Relaxed point defects in Tl3CdCl4I (C2/m)

Each is one defect in a periodic cell, named by the atoms that it adds and removes. Nearby atoms may have rearranged, and its site needn't be the most stable one. Unless it was free, the lattice is the bulk crystal's, which may come from another functional.

S in place of one Cl atom (Cd6Cl23I6STl18, charge -1), loosely relaxed in r2SCAN+rVV10:
54
Lattice="4.5712 0 -11.0153 0 12.1907 0 12.378 6.0954 0.374" pbc="T T T"
Cl 14.605 6.09 -10.214
Cl 14.834 10.177 -10.218
Cl 14.835 14.195 -10.217
Cd 12.114 6.096 -10.117
Cd 12.31 10.168 -10.123
Cd 12.311 14.215 -10.119
S 9.628 6.094 -9.812
Cl 9.6 10.209 -9.803
Cl 9.601 14.172 -9.802
Tl 6.597 6.101 -9.015
Tl 6.457 2.048 -8.919
Tl 6.46 10.152 -8.913
Cl 12.211 12.189 -8.372
Cl 12.219 8.238 -8.332
Cl 12.22 16.144 -8.329
Cl 7.95 4.029 -7.072
Cl 7.958 8.165 -7.072
Cl 7.92 12.192 -7.073
Tl 14.268 6.097 -6.981
Tl 14.371 14.193 -6.951
Tl 14.37 10.189 -6.948
Tl 10.162 6.092 -6.582
Tl 10.212 10.17 -6.401
Tl 10.21 14.214 -6.399
I 4.466 6.084 -6.194
I 4.371 2.009 -6.136
I 4.369 10.157 -6.134
I 12.587 8.144 -4.5
I 12.591 12.205 -4.511
I 12.585 16.271 -4.494
Tl 6.739 4.06 -4.223
Tl 6.739 8.135 -4.224
Tl 6.742 12.189 -4.234
Tl 2.63 12.19 -3.66
Tl 2.649 4.06 -3.635
Cl 8.978 6.095 -3.601
Tl 2.648 8.134 -3.632
Cl 9.015 10.184 -3.568
Cl 9.011 14.197 -3.567
Cl 4.783 6.096 -2.361
Cl 4.739 2.069 -2.217
Cl 4.739 10.128 -2.217
Tl 10.456 8.112 -1.744
Tl 10.526 12.185 -1.718
Tl 10.456 16.26 -1.743
Cl 7.388 3.969 -0.858
Cl 7.388 8.224 -0.863
Cl 7.345 12.194 -0.83
Cl 2.088 4.015 -0.517
Cl 2.091 8.189 -0.517
Cd 4.639 12.192 -0.539
Cd 4.641 4.167 -0.403
Cd 4.644 8.022 -0.403
Cl 2.118 12.195 -0.418

S in place of one Cl atom (Cd6Cl23I6STl18, charge +1), relaxed in r2SCAN+rVV10:
54
Lattice="4.5712 0 -11.0153 0 12.1907 0 12.378 6.0954 0.374" pbc="T T T"
Cd 12.33 6.091 -10.465
Cl 14.81 6.098 -10.409
Cl 14.937 10.127 -10.078
Cd 12.427 10.166 -10.076
Cd 12.425 14.213 -10.08
Cl 14.936 14.237 -10.054
Cl 9.629 10.372 -9.671
Cl 9.632 14.011 -9.671
Tl 6.326 1.94 -8.816
Tl 6.334 10.256 -8.829
Tl 6.08 6.112 -8.713
Cl 12.021 4.191 -8.553
Cl 12.023 7.994 -8.552
Cl 12.265 12.184 -8.342
Cl 7.934 4.117 -7.327
Cl 7.933 8.086 -7.307
Tl 14.312 6.082 -7.165
Cl 7.931 12.192 -6.978
Tl 14.391 10.189 -6.895
Tl 14.355 14.189 -6.886
Tl 10.155 6.097 -6.36
Tl 10.22 10.169 -6.396
Tl 10.226 14.221 -6.403
I 4.323 10.129 -6.05
I 4.316 2.003 -6.04
I 4.364 6.062 -5.529
I 12.578 8.138 -4.68
I 12.568 16.291 -4.667
I 12.566 12.211 -4.469
Tl 6.939 3.906 -4.304
Tl 6.93 8.274 -4.304
Tl 6.801 12.191 -4.206
Tl 2.554 12.197 -3.71
Cl 9.123 10.271 -3.589
Cl 9.131 14.104 -3.602
Tl 2.379 4.009 -3.475
Cl 9.007 6.09 -3.474
Tl 2.405 8.209 -3.499
Cl 4.724 10.159 -2.259
Cl 4.714 2.06 -2.248
Cl 5.042 6.086 -2.19
Tl 10.563 8.2 -1.75
Tl 10.564 16.164 -1.729
Tl 10.569 12.191 -1.628
Cl 7.464 3.782 -0.955
Cl 7.437 8.411 -0.952
Cl 7.389 12.193 -0.79
Cd 4.681 12.194 -0.57
Cl 2.168 12.208 -0.438
Cl 2.024 8.129 -0.278
Cd 4.469 8.561 -0.269
Cd 4.425 3.631 -0.249
Cl 1.987 4.086 -0.249
S 5.176 6.087 -0.093
